Relaxed structures: Fm-3m CdF2(111) on I41/amd ScPO4(100)

6 cells of CdF2(111) on 2 of ScPO4(100), with [1-21] along [010]; the film is strained by +1.6% and −0.4% in the plane and −0.6% along its normal. The learned potential PET-MAD placed the film on the substrate, for up to three pairs of terminations. DFT then relaxed up to 6 Å on each side of the interface, with the rest of the substrate held and the rest of the film rigid, and the same atoms of each slab alone.

The interface (36 Cd, 72 F, 96 O, 24 P and 24 Sc atoms), relaxed in r2SCAN+rVV10:
252
Lattice="0 6.5622 0 -11.5947 0 0 0 0 50.4" pbc="T T F"
O -6.194 0 6.714
O -0.397 0 6.714
O -6.851 3.28 6.712
O -1.054 3.28 6.712
O -8.265 1.168 7.786
O -2.468 1.168 7.786
O -10.575 2.113 7.785
O -4.778 2.113 7.785
P -5.801 3.281 7.798
P -0.004 3.281 7.798
O -10.576 4.45 7.783
O -4.778 4.45 7.783
O -8.267 5.394 7.782
O -2.47 5.394 7.782
P -7.244 6.561 7.8
P -1.446 6.561 7.8
Sc -8.605 3.281 7.959
Sc -2.807 3.281 7.959
Sc -10.237 6.561 7.957
Sc -4.44 6.561 7.957
O -6.705 3.282 9.082
O -0.907 3.282 9.082
O -6.34 6.56 9.082
O -0.543 6.56 9.082
O -9.16 3.282 9.985
O -3.363 3.282 9.985
O -9.683 6.561 9.985
O -3.886 6.561 9.985
P -8.701 0 11.171
Sc -5.817 0.001 11.159
P -2.904 0 11.171
Sc -0.02 0.001 11.159
O -7.731 1.189 11.17
O -1.933 1.189 11.17
O -11.112 2.093 11.17
O -5.315 2.093 11.17
P -10.141 3.281 11.172
Sc -7.224 3.283 11.158
P -4.344 3.281 11.172
Sc -1.427 3.283 11.158
O -11.112 4.469 11.172
O -5.314 4.469 11.172
O -7.73 5.374 11.172
O -1.932 5.374 11.172
O -9.668 0 12.357
O -3.871 0 12.357
O -9.173 3.281 12.357
O -3.376 3.281 12.357
O -6.275 0 13.266
O -0.477 0 13.266
O -6.769 3.281 13.266
O -0.972 3.281 13.266
Sc -10.145 0 14.452
P -7.247 0 14.452
Sc -4.348 0 14.452
P -1.449 0 14.452
O -8.219 1.186 14.452
O -2.421 1.186 14.452
O -10.623 2.095 14.452
O -4.825 2.095 14.452
Sc -8.696 3.281 14.452
P -5.797 3.281 14.452
Sc -2.899 3.281 14.452
P 0 3.281 14.452
O -10.623 4.467 14.452
O -4.825 4.467 14.452
O -8.219 5.376 14.452
O -2.421 5.376 14.452
O -6.275 0 15.639
O -0.477 0 15.639
O -6.769 3.281 15.639
O -0.972 3.281 15.639
O -9.668 0 16.547
O -3.871 0 16.547
O -9.173 3.281 16.547
O -3.376 3.281 16.547
P -8.696 0 17.733
Sc -5.797 0 17.733
P -2.899 0 17.733
Sc 0 0 17.733
O -7.724 1.186 17.733
O -1.927 1.186 17.733
O -11.117 2.095 17.733
O -5.32 2.095 17.733
P -10.145 3.281 17.733
Sc -7.247 3.281 17.733
P -4.348 3.281 17.733
Sc -1.449 3.281 17.733
O -11.117 4.467 17.733
O -5.32 4.467 17.733
O -7.724 5.376 17.733
O -1.927 5.376 17.733
O -9.668 0 18.92
O -3.871 0 18.92
O -9.173 3.281 18.92
O -3.376 3.281 18.92
O -6.275 0 19.829
O -0.477 0 19.829
O -6.769 3.281 19.829
O -0.972 3.281 19.829
Sc -10.139 0.004 21.02
P -7.243 0.003 21.019
Sc -4.347 0.001 21.02
P -1.455 0.001 21.009
O -8.223 1.188 21.025
O -2.427 1.189 21.02
O -10.621 2.1 21.033
O -4.82 2.094 21.015
Sc -8.695 3.285 21.025
P -5.796 3.282 21.019
Sc -2.907 3.283 21.023
P -0.004 3.287 21.019
O -10.617 4.471 21.022
O -4.82 4.469 21.014
O -8.223 5.38 21.03
O -2.431 5.378 21.016
O -6.258 0.004 22.197
O -6.763 3.281 22.21
O -0.993 3.3 22.195
O -0.467 6.56 22.184
O -9.172 3.299 23.135
O -3.402 3.27 23.128
O -3.882 6.55 23.132
O -9.662 0.011 23.162
O -11.175 2.085 24.215
Sc -11.581 6.557 24.231
P -8.648 0.002 24.325
O -7.677 1.191 24.269
O -1.944 1.196 24.259
P -10.183 3.26 24.299
Sc -7.289 3.281 24.311
Sc -1.474 3.28 24.288
O -11.131 4.472 24.292
O -7.681 5.37 24.272
O -1.899 5.372 24.277
Sc -5.754 6.561 24.284
P -2.887 6.55 24.317
O -5.329 2.098 24.4
P -4.339 3.277 24.352
O -5.301 4.475 24.358
O -9.319 3.154 25.548
O -3.346 3.281 25.521
O -3.806 6.535 25.538
O -9.499 6.532 25.599
F -0.472 0.201 26.149
F -6.295 0.05 26.295
F -0.842 3.311 26.316
F -6.917 3.51 26.262
Cd -10.356 1.919 27.308
Cd -4.536 5.398 27.418
Cd -2.647 2.391 27.547
Cd -8.464 5.53 27.47
Cd -6.22 1.932 27.587
Cd -0.398 5.21 27.644
F -8.224 1.258 28.038
F -4.62 3.332 27.962
F -10.123 4.019 28.013
F -2.451 4.693 28.095
F -4.265 0.88 28.173
F -10.339 6.511 28.243
F -0.808 1.513 28.316
F -6.56 5.023 28.356
F -10.254 2.21 29.838
F -6.416 2.203 29.79
F -2.669 2.333 29.848
F -0.614 5.431 29.857
F -8.476 5.501 29.867
F -4.451 5.5 29.88
Cd -8.405 1.109 30.547
Cd -0.596 1.138 30.549
Cd -4.486 1.129 30.59
Cd -10.276 4.369 30.592
Cd -6.427 4.433 30.557
Cd -2.595 4.441 30.598
F -6.452 0.058 31.313
F -2.523 0.082 31.316
F -8.319 3.298 31.328
F -0.641 3.302 31.334
F -10.333 0.03 31.366
F -4.556 3.314 31.37
F -8.37 1.111 32.878
F -4.505 1.111 32.878
F -0.64 1.111 32.878
F -10.302 4.392 32.878
F -6.437 4.392 32.878
F -2.572 4.392 32.878
Cd -10.302 0.021 33.646
Cd -6.437 0.021 33.646
Cd -2.572 0.021 33.646
Cd -8.37 3.302 33.646
Cd -4.505 3.302 33.646
Cd -0.64 3.302 33.646
F -10.302 2.213 34.414
F -6.437 2.213 34.414
F -2.572 2.213 34.414
F -8.37 5.494 34.414
F -4.505 5.494 34.414
F -0.64 5.494 34.414
F -10.302 0.017 35.965
F -6.437 0.017 35.965
F -2.572 0.017 35.965
F -8.37 3.299 35.965
F -4.505 3.299 35.965
F -0.64 3.299 35.965
Cd -10.302 2.209 36.732
Cd -6.437 2.209 36.732
Cd -2.572 2.209 36.732
Cd -8.37 5.49 36.732
Cd -4.505 5.49 36.732
Cd -0.64 5.49 36.732
F -8.37 1.119 37.501
F -4.505 1.119 37.501
F -0.64 1.119 37.501
F -10.302 4.4 37.501
F -6.437 4.4 37.501
F -2.572 4.4 37.501
F -10.301 2.188 39.036
F -6.436 2.188 39.036
F -2.571 2.188 39.036
F -8.368 5.469 39.036
F -4.504 5.469 39.036
F -0.639 5.469 39.036
Cd -8.368 1.095 39.81
Cd -4.503 1.095 39.81
Cd -0.638 1.095 39.81
Cd -10.3 4.376 39.81
Cd -6.435 4.376 39.81
Cd -2.57 4.376 39.81
F -10.299 0.005 40.56
F -6.434 0.005 40.56
F -2.569 0.005 40.56
F -8.366 3.286 40.56
F -4.502 3.286 40.56
F -0.637 3.286 40.56
F -8.369 1.079 42.104
F -4.504 1.079 42.104
F -0.639 1.079 42.104
F -10.301 4.36 42.104
F -6.436 4.36 42.104
F -2.571 4.36 42.104
Cd -8.367 3.266 42.888
Cd -4.502 3.266 42.888
Cd -0.637 3.266 42.888
Cd -10.299 6.547 42.888
Cd -6.434 6.547 42.888
Cd -2.569 6.547 42.888
F -10.302 2.163 43.655
F -6.437 2.163 43.655
F -2.572 2.163 43.655
F -8.369 5.445 43.655
F -4.504 5.445 43.655
F -0.639 5.445 43.655

The strained slab of Fm-3m CdF2(111) alone (36 Cd and 72 F atoms), relaxed in r2SCAN+rVV10:
108
Lattice="0 6.5622 0 -11.5947 0 0 0 0 30.24" pbc="T T F"
F -10.307 0.098 6.665
F -6.442 0.098 6.667
F -2.577 0.099 6.666
F -8.375 3.38 6.667
F -4.51 3.379 6.667
F -0.645 3.379 6.668
Cd -10.307 2.274 7.432
Cd -6.443 2.274 7.431
Cd -2.578 2.274 7.432
Cd -8.375 5.556 7.432
Cd -4.509 5.555 7.432
Cd -0.645 5.555 7.432
F -8.375 1.182 8.192
F -4.511 1.182 8.192
F -0.645 1.182 8.192
F -10.308 4.462 8.192
F -6.442 4.462 8.192
F -2.577 4.462 8.193
F -10.308 2.252 9.742
F -6.443 2.252 9.741
F -2.578 2.253 9.742
F -8.375 5.533 9.742
F -4.511 5.533 9.742
F -0.646 5.533 9.742
Cd -8.376 1.16 10.504
Cd -4.511 1.16 10.504
Cd -0.646 1.159 10.504
Cd -10.308 4.441 10.504
Cd -6.443 4.441 10.504
Cd -2.579 4.441 10.504
F -10.308 0.067 11.265
F -6.444 0.067 11.265
F -2.578 0.067 11.265
F -8.376 3.348 11.265
F -4.511 3.348 11.265
F -0.646 3.348 11.265
F -8.376 1.137 12.807
F -4.511 1.137 12.807
F -0.647 1.137 12.807
F -10.309 4.418 12.807
F -6.444 4.418 12.807
F -2.579 4.418 12.807
Cd -10.309 0.047 13.575
Cd -6.444 0.047 13.575
Cd -2.579 0.047 13.575
Cd -8.376 3.328 13.575
Cd -4.511 3.328 13.575
Cd -0.647 3.328 13.575
F -10.309 2.238 14.343
F -6.444 2.238 14.343
F -2.579 2.238 14.343
F -8.376 5.519 14.343
F -4.512 5.519 14.343
F -0.647 5.519 14.343
F -10.309 0.043 15.894
F -6.444 0.043 15.894
F -2.579 0.043 15.894
F -8.376 3.324 15.894
F -4.511 3.324 15.894
F -0.647 3.324 15.894
Cd -10.309 2.234 16.662
Cd -6.444 2.234 16.662
Cd -2.579 2.234 16.662
Cd -8.376 5.515 16.662
Cd -4.511 5.515 16.662
Cd -0.647 5.515 16.662
F -8.376 1.144 17.43
F -4.512 1.144 17.43
F -0.647 1.144 17.43
F -10.309 4.426 17.43
F -6.444 4.426 17.43
F -2.579 4.426 17.43
F -10.308 2.213 18.965
F -6.443 2.213 18.965
F -2.578 2.213 18.965
F -8.375 5.494 18.965
F -4.51 5.494 18.965
F -0.645 5.494 18.965
Cd -8.374 1.121 19.739
Cd -4.509 1.121 19.739
Cd -0.644 1.121 19.739
Cd -10.307 4.402 19.739
Cd -6.442 4.402 19.739
Cd -2.577 4.402 19.739
F -10.306 0.03 20.49
F -6.441 0.03 20.49
F -2.576 0.03 20.49
F -8.373 3.311 20.49
F -4.508 3.311 20.49
F -0.643 3.311 20.49
F -8.375 1.104 22.034
F -4.51 1.104 22.034
F -0.646 1.104 22.034
F -10.308 4.385 22.034
F -6.443 4.385 22.034
F -2.578 4.385 22.034
Cd -10.306 0.01 22.817
Cd -6.441 0.01 22.817
Cd -2.576 0.01 22.817
Cd -8.373 3.291 22.817
Cd -4.508 3.291 22.817
Cd -0.643 3.291 22.817
F -10.308 2.189 23.584
F -6.443 2.189 23.584
F -2.578 2.189 23.584
F -8.376 5.47 23.584
F -4.511 5.47 23.584
F -0.646 5.47 23.584
